Relaxed point defects in CoIr3 (I4/mmm)

Each is one defect in a periodic cell, named by the atoms that it adds and removes. Nearby atoms may have rearranged, and its site needn't be the most stable one. Unless it was free, the lattice is the bulk crystal's, which may come from another functional.

Sb in place of one Co atom (Co15Ir48Sb, net moment 38.4 μB), relaxed in r2SCAN:
64
Lattice="0 7.6085 7.4943 7.6085 0 7.4943 15.2169 15.2169 14.9886" pbc="T T T"
Co 1.907 1.905 3.752
Ir 3.802 1.906 5.618
Ir 1.908 3.8 5.618
Ir 5.669 1.946 7.496
Co 3.808 3.807 7.496
Ir 1.947 5.667 7.496
Ir 5.711 5.71 7.496
Sb 0.004 7.611 7.496
Ir 5.709 3.813 9.373
Ir 9.516 3.813 9.373
Ir 3.815 5.707 9.373
Ir 7.612 5.711 9.365
Ir 5.713 7.611 9.365
Ir 3.815 9.515 9.373
Ir 7.612 3.807 11.243
Co 5.709 5.707 11.238
Co 9.515 5.707 11.239
Ir 3.809 7.611 11.243
Ir 7.613 7.611 11.232
Co 5.709 9.514 11.238
Co 9.515 9.514 11.239
Ir 7.612 5.671 13.066
Ir 11.423 5.707 13.113
Ir 5.673 7.611 13.066
Ir 9.552 7.611 13.065
Ir 13.321 7.611 13.121
Ir 11.423 9.514 13.113
Ir 7.612 9.55 13.065
Ir 5.709 11.421 13.113
Ir 9.516 11.421 13.112
Ir 7.612 13.32 13.121
Co 11.424 7.611 14.99
Ir 13.319 9.511 14.99
Ir 9.556 9.554 14.99
Co 7.613 11.422 14.99
Co 11.416 11.415 14.99
Ir 9.513 13.318 14.99
Ir 13.277 13.275 14.99
Co 7.613 15.219 14.99
Co 11.41 15.219 14.99
Ir 15.221 9.51 16.859
Ir 13.317 11.408 16.867
Ir 17.125 11.408 16.868
Ir 11.41 13.315 16.867
Ir 15.221 13.279 16.915
Ir 9.512 15.219 16.859
Ir 13.281 15.219 16.915
Ir 17.161 15.219 16.915
Ir 11.41 17.123 16.868
Ir 15.221 17.159 16.915
Ir 11.417 11.415 18.737
Ir 15.221 11.415 18.737
Co 13.317 13.316 18.742
Co 17.124 13.316 18.741
Ir 11.417 15.219 18.737
Ir 15.221 15.219 18.748
Co 13.317 17.122 18.741
Ir 19.018 13.315 20.607
Ir 17.12 15.219 20.615
Ir 15.221 17.119 20.615
Ir 13.317 19.017 20.607
Ir 17.122 17.12 22.484
Co 15.221 19.016 22.484
Ir 19.025 19.024 26.232

Sb in place of one Ir atom (Co16Ir47Sb, net moment 40.5 μB), relaxed in r2SCAN:
64
Lattice="0 7.6085 7.4943 7.6085 0 7.4943 15.2169 15.2169 14.9886" pbc="T T T"
Sb 0 1.902 1.874
Co 1.97 1.902 3.801
Ir 3.811 1.902 5.618
Ir 1.906 3.803 5.619
Ir 5.707 3.808 5.623
Ir 3.804 5.706 5.621
Ir 1.909 5.696 7.489
Ir 5.7 5.717 7.489
Co 3.804 7.61 7.496
Ir 5.668 3.842 9.368
Ir 3.804 5.706 9.368
Ir 7.608 5.703 9.367
Ir 1.94 7.57 9.368
Ir 5.712 7.614 9.368
Ir 9.505 7.614 9.368
Ir 3.801 9.511 9.369
Ir 7.608 9.511 9.368
Co 5.708 5.706 11.24
Co 9.509 5.706 11.24
Ir 7.608 7.608 11.246
Ir 11.402 7.602 11.247
Co 5.711 9.511 11.24
Co 9.506 9.511 11.24
Ir 3.815 11.419 11.247
Ir 7.608 11.413 11.246
Ir 11.402 11.419 11.247
Ir 7.608 3.834 11.256
Ir 9.51 7.605 13.117
Ir 13.311 7.609 13.113
Ir 7.608 9.511 13.114
Ir 11.406 9.511 13.113
Ir 9.51 11.417 13.117
Ir 13.311 11.412 13.113
Ir 11.413 13.315 13.115
Co 7.608 11.481 14.935
Co 15.217 7.613 14.99
Ir 9.54 9.511 14.974
Ir 13.315 9.511 14.984
Co 11.412 11.411 14.99
Co 15.217 11.408 14.99
Ir 9.517 13.325 14.983
Ir 13.308 13.304 14.983
Co 11.413 15.219 14.99
Ir 13.321 11.407 16.862
Ir 17.113 11.407 16.862
Ir 9.549 11.451 16.862
Ir 11.413 13.315 16.862
Ir 15.217 13.318 16.861
Ir 13.277 15.179 16.862
Ir 11.416 17.119 16.864
Co 13.317 13.315 18.735
Co 17.117 13.315 18.735
Ir 15.217 15.187 18.751
Co 13.247 17.119 18.789
Ir 15.217 13.321 20.612
Ir 17.123 15.218 20.607
Ir 20.924 15.213 20.611
Ir 15.217 17.119 20.61
Ir 15.217 20.917 20.612
Co 15.217 22.757 22.429
Ir 17.119 17.119 22.478
Ir 20.894 17.119 22.468
Co 19.022 19.019 22.484
Ir 19.032 22.819 26.236
